Relaxed surfaces of Sr2Li6PbO6 (R-3)

Miller indices refer to the conventional cell with roughly a = 6.0 Å, c = 17.1 Å. A slab's termination, or an adsorbate's site, needn't be the most stable one. Unless it was free, the lattice is the bulk crystal's, which may come from another functional.

A (2-1-13) slab (24 Li, 24 O, 4 Pb and 8 Sr atoms), relaxed in PBEsol with the first 30 atoms held:
60
Lattice="6.6628 0 0 2.7175 10.0624 0 0 0 24.9455" pbc="T T F"
Li 2.039 4.878 10.359
Li 2.946 8.139 10.407
Li 1.181 1.513 10.452
O 2.626 2.93 10.959
O 3.553 6.239 11.02
O 4.417 9.562 10.96
Pb 3.945 0.734 11.143
Sr 5.772 7.438 11.135
Sr 4.837 4.092 11.151
O 6.191 1.968 11.326
O 7.056 5.291 11.266
O 7.982 8.6 11.327
Li 2.764 10.017 11.834
Li 0.999 3.392 11.879
Li 1.906 6.653 11.927
Li 4.756 9.542 13.019
Li 2.946 2.74 13.067
Li 3.899 6.177 13.111
O 4.417 4.164 13.619
O 5.343 7.595 13.619
O 3.553 0.841 13.68
Sr 5.772 2.04 13.794
Pb 6.663 5.398 13.802
Sr 7.554 8.756 13.81
O 3.11 9.956 13.925
O 1.32 3.202 13.986
O 2.246 6.632 13.985
Li 2.764 4.619 14.494
Li 3.717 8.056 14.538
Li 1.906 1.254 14.586
Li 6.07 0.192 8.017
Li 6.954 3.473 8.034
Li 7.881 6.881 8.02
O 0.844 1.569 8.419
O 1.713 4.931 8.422
Pb 3.903 6.148 8.426
O 2.629 8.29 8.445
Sr 3.048 2.795 8.456
Sr 4.837 9.474 8.471
O 4.342 0.627 8.707
O 5.255 3.925 8.78
O 6.182 7.375 8.77
Li 6.674 5.384 9.267
Li 7.63 8.758 9.331
Li 5.836 2.01 9.356
Li 4.772 4.122 15.589
Li 5.696 7.437 15.615
Li 3.934 0.748 15.678
O 5.353 2.207 16.165
O 6.266 5.505 16.239
O 7.144 8.819 16.176
O 2.233 1.201 16.524
Sr 7.56 3.337 16.49
O 3.101 4.563 16.527
Sr 1.825 6.72 16.475
O 4.034 7.904 16.5
Pb 2.76 10.047 16.52
Li 3.654 2.659 16.912
Li 4.539 5.94 16.929
Li 5.444 9.314 16.926

A (11-20) slab (48 Li, 48 O, 8 Pb and 16 Sr atoms), relaxed in PBEsol with the first 54 atoms held:
120
Lattice="6.6628 0 0 2.4558 17.7874 0 0 0 27.4353" pbc="T T F"
O 1.32 0.806 11.666
Li 2.946 1.834 11.659
O 6.191 3.737 11.735
Li 1.181 4.722 11.713
O 4.338 6.769 11.734
O 2.548 9.699 11.666
Li 4.174 10.728 11.659
O 7.419 12.631 11.735
Li 2.409 13.616 11.713
O 5.566 15.663 11.734
Li 5.984 7.765 11.764
Li 7.212 16.659 11.764
O 4.417 0.71 12.691
Li 5.852 5.575 12.663
O 7.498 6.571 12.692
Li 3.992 8.618 12.713
O 5.645 9.603 12.691
Li 7.08 14.469 12.663
O 8.726 15.465 12.692
Li 5.22 17.512 12.713
Li 0.999 2.612 12.768
O 2.626 3.641 12.76
Li 2.227 11.506 12.768
O 3.854 12.535 12.76
Pb 0 0 13.718
Sr 4.837 2.956 13.718
Sr 3.054 5.938 13.718
Pb 1.228 8.894 13.718
Sr 6.065 11.849 13.718
Sr 4.282 14.832 13.718
Li 3.899 0.276 14.722
O 0.393 2.323 14.743
O 5.265 5.253 14.675
Li 6.891 6.281 14.668
O 3.474 8.184 14.744
Li 5.126 9.169 14.722
O 1.621 11.216 14.743
O 6.493 14.146 14.675
Li 8.119 15.175 14.668
O 4.701 17.078 14.744
Li 2.039 3.319 14.772
Li 3.267 12.212 14.772
Li 1.906 1.128 15.672
O 3.553 2.124 15.701
Li 6.71 4.171 15.722
O 1.7 5.156 15.7
Li 3.134 10.022 15.672
O 4.781 11.018 15.701
Li 7.938 13.065 15.722
O 2.928 14.05 15.7
Li 4.945 7.059 15.777
O 6.571 8.088 15.769
Li 6.173 15.953 15.777
O 7.799 16.982 15.769
Pb 0.433 0.303 7.631
Sr 3.429 6.133 7.629
Sr 6.465 12.069 7.644
Li 5.648 15.716 8.465
O 0.662 2.198 8.732
Li 6.749 4.09 8.711
O 5.307 5.391 8.734
O 3.617 8.107 8.733
O 6.609 14.148 8.664
O 4.679 17.284 8.685
Li 3.079 10 8.827
O 1.669 11.4 8.752
Li 3.918 0.361 8.915
Li 6.874 6.397 8.931
Li 5.199 9.092 8.926
Li 8.15 15.213 8.933
Li 2.245 3.245 8.978
O 1.762 5.215 8.979
O 4.903 11.029 9.038
Li 3.311 12.312 9.006
O 8.131 17.203 9.214
Li 1.959 1.147 9.793
O 3.582 2.084 9.797
Li 7.992 13.061 9.803
O 2.916 14.089 9.797
Li 4.945 7.098 9.868
O 6.567 8.077 9.853
Sr 5.839 1.591 10.605
Pb 4.195 4.456 10.62
Sr 2.181 7.496 10.618
Sr 7.1 10.381 10.617
Pb 5.278 13.543 10.646
Sr 3.447 16.328 10.636
Sr 5.71 1.398 16.817
Pb 3.696 4.438 16.815
Sr 2.051 7.302 16.831
Sr 6.9 10.353 16.799
Pb 5.068 13.138 16.79
Sr 3.246 16.301 16.818
O 1.323 0.817 17.582
Li 2.946 1.796 17.567
O 4.309 6.809 17.638
Li 5.932 7.747 17.643
O 7.43 12.592 17.638
Li 2.355 13.62 17.632
O 2.216 9.478 18.222
Li 7.036 14.369 18.43
O 5.444 15.653 18.397
Li 1.017 2.497 18.504
O 6.129 3.679 18.457
Li 5.646 5.649 18.457
Li 3.973 8.533 18.52
Li 2.196 11.468 18.503
Li 5.147 17.589 18.51
Li 7.268 16.681 18.609
O 4.274 0.787 18.702
O 2.584 3.503 18.702
Li 1.142 4.803 18.725
O 7.229 6.696 18.704
O 5.667 9.397 18.75
O 8.677 15.281 18.684
O 3.738 12.533 18.771
Li 4.699 10.965 18.97
Sr 4.462 2.76 19.806
Pb 7.457 8.59 19.804
Sr 3.881 14.612 19.792

A (2-1-16) slab (30 Li, 30 O, 5 Pb and 10 Sr atoms), relaxed in PBEsol with the first 21 atoms held:
75
Lattice="8.9781 0 0 -4.0334 9.6108 0 0 0 24.5983" pbc="T T F"
O 6.252 0.74 10.699
O 4.877 3.888 10.653
O 3.502 7.164 10.652
O 0.515 7.751 11.833
O 3.266 1.328 11.88
O 1.89 4.604 11.879
Li 3.636 3.376 12.031
Li 5.05 0.204 12.103
Li 2.29 6.678 12.066
Pb 0.911 2.266 12.299
Sr -0.444 5.465 12.312
Sr -1.767 8.678 12.287
Li 5.751 4.329 12.495
Li 4.478 7.465 12.533
Li 7.165 1.157 12.567
O 7.535 3.205 12.718
O 4.877 9.539 12.719
O 6.252 6.392 12.766
O 5.923 0.645 13.946
O 4.549 3.792 13.899
O 3.266 6.98 13.946
Pb 5.941 0.68 7.631
O 6.805 2.806 7.91
O 5.508 6.05 7.933
O 3.945 9.414 7.92
Li -0.48 1.718 8.031
Sr 4.499 3.757 8.134
Li -1.806 4.91 8.079
Sr 3.158 7.053 8.128
Li -2.815 7.854 8.123
O 3.577 1.578 8.711
Li 2.024 2.759 8.66
O 2.281 4.729 8.684
Li 0.72 5.913 8.671
O 0.904 7.853 8.671
Li -0.472 9.241 8.675
O 0.561 2.128 9.712
O -0.718 5.254 9.737
O -2.054 8.614 9.719
Li 2.282 0.973 9.993
Li 0.947 4.15 10.028
Li -0.459 7.338 9.951
Sr 7.172 2.968 10.287
Pb 5.76 6.156 10.315
Sr 4.472 9.427 10.261
Li 4.51 1.756 10.412
Li 1.687 8.379 10.379
Li 3.075 5.1 10.457
Li 3.692 9.043 14.141
Li 6.291 2.777 14.186
Li 5.08 5.765 14.22
Sr 3.628 1.565 14.312
Sr 2.295 4.716 14.337
Pb 1.007 7.987 14.283
Li 0.875 0.382 14.57
Li -0.459 3.559 14.605
Li -1.751 6.805 14.647
O 1.262 2.405 14.886
O -0.157 5.529 14.879
O -1.493 8.889 14.861
Li -0.202 1.774 15.938
O 7.224 2.955 15.887
Li -1.739 4.902 15.923
O 5.863 6.29 15.928
Li -2.931 8.231 15.927
O 4.486 9.414 15.914
Sr 6.302 0.776 16.465
Li 0.605 6.29 16.475
Sr 3.609 7.091 16.47
Li -0.405 9.233 16.519
Li 2.302 2.815 16.568
O 3.995 1.726 16.688
O 2.822 4.729 16.678
O 1.259 8.093 16.665
Pb 4.859 3.853 16.968

A (10-11) slab (36 Li, 36 O, 6 Pb and 12 Sr atoms), relaxed in PBEsol with the first 40 atoms held:
90
Lattice="6.6628 0 0 -1.2279 10.7382 0 0 0 30.3519" pbc="T T F"
Li -0.228 4.67 12.007
Li 2.489 10.039 12.007
O 4.963 3.16 12.232
O 1.018 8.529 12.232
Pb 2.717 1.997 12.684
Pb 5.435 7.366 12.684
O 0.472 0.834 13.136
O 3.189 6.203 13.136
Li 1.718 4.693 13.361
Li 4.436 10.062 13.361
Li 5.482 1.662 13.67
Li 1.536 7.031 13.67
O 4.037 0.18 13.932
O 0.092 5.549 13.932
Sr 4.544 4.445 14.34
Sr 0.598 9.814 14.34
O 2.325 3.346 14.835
O 5.042 8.715 14.835
Li 0.811 1.836 14.935
Li 3.528 7.205 14.935
Li 0.679 4.154 15.417
Li 3.396 9.524 15.417
O 5.828 2.645 15.517
O 1.882 8.014 15.517
Sr 3.609 1.546 16.012
Sr -0.337 6.915 16.012
O 1.398 0.442 16.42
O 4.115 5.811 16.42
Li 2.671 4.328 16.682
Li 5.388 9.697 16.682
Li 6.434 1.298 16.991
Li 2.489 6.667 16.991
O 1.018 5.157 17.216
O 3.735 10.526 17.216
Pb 5.435 3.994 17.668
Pb 1.49 9.363 17.668
O 3.189 2.831 18.12
O -0.756 8.2 18.12
Li 1.718 1.321 18.345
Li 4.436 6.69 18.345
Pb 6.346 0.07 7.796
Li 5.398 3.447 7.848
O 0.348 4.25 8.211
O 3.301 9.676 8.383
Li 1.455 5.629 8.515
Li 1.709 8.384 8.682
O -0.019 9.364 8.709
Li 1.685 10.558 8.788
O 4.058 3.623 9.106
Sr 1.717 2.705 9.271
Sr 4.569 7.813 9.265
Li 5.83 4.674 9.511
O 6.284 1.183 9.749
O 2.312 6.878 9.673
Li 3.578 10.578 10.12
Li 4.637 2.214 10.238
O 3.104 0.679 10.462
O 5.725 6.121 10.65
Li 0.747 7.022 10.701
Sr 3.449 4.974 10.978
Sr -0.28 10.284 11.011
O 4.119 9.159 11.381
O 1.377 3.699 11.511
Li 2.723 7.8 11.68
Li -0.045 2.316 11.791
Li 4.252 9.044 18.561
Li 1.484 3.559 18.672
O 2.83 7.66 18.841
O 0.088 2.201 18.971
Sr 4.487 1.076 19.341
Sr 0.758 6.386 19.374
Li 3.46 4.338 19.651
O 5.145 5.238 19.702
O 1.103 10.68 19.89
Li -0.43 9.145 20.114
Li 0.629 0.782 20.232
O 4.585 10.177 20.603
O 1.895 4.481 20.679
Li 5.04 6.686 20.841
Sr -0.362 3.546 21.087
Sr 2.49 8.655 21.081
O 0.149 7.737 21.246
Li 2.522 0.802 21.564
O 4.226 1.996 21.643
Li 2.498 2.976 21.67
Li 2.752 5.731 21.837
O 0.906 1.684 21.969
O 3.859 7.109 22.141
Li 5.472 7.912 22.504
Pb 5.752 0.551 22.556

A (0001) slab (12 Li, 12 O, 2 Pb and 4 Sr atoms), relaxed in PBEsol:
30
Lattice="6.0176 0 0 -3.0088 5.2114 0 0 0 25.5154" pbc="T T F"
Li 0.99 1.748 7.74
Li -1.99 3.48 7.74
Li 1 5.194 7.74
O -1.014 1.762 8.342
O 1.99 3.452 8.342
O -0.976 5.209 8.342
Pb 0 0 9.832
Sr 3.009 1.737 9.934
Sr 0 3.474 9.976
O 3.958 0.001 11.46
O 1.031 1.783 11.46
O 4.038 3.427 11.46
Li 1.899 0.054 12.133
Li 5.022 1.618 12.133
Li 2.106 3.54 12.133
Li 0.996 1.857 13.383
Li -1.899 3.421 13.383
Li 0.903 5.146 13.383
O 1.98 0.047 14.055
O 4.987 1.691 14.055
O 2.06 3.473 14.055
Sr 0 0 15.54
Sr 3.009 1.737 15.582
Pb 0 3.474 15.684
O 4.028 0.022 17.174
O 1.014 1.712 17.174
O 3.984 3.477 17.174
Li -0.99 1.726 17.775
Li 2.009 3.491 17.775
Li -1.019 5.205 17.775
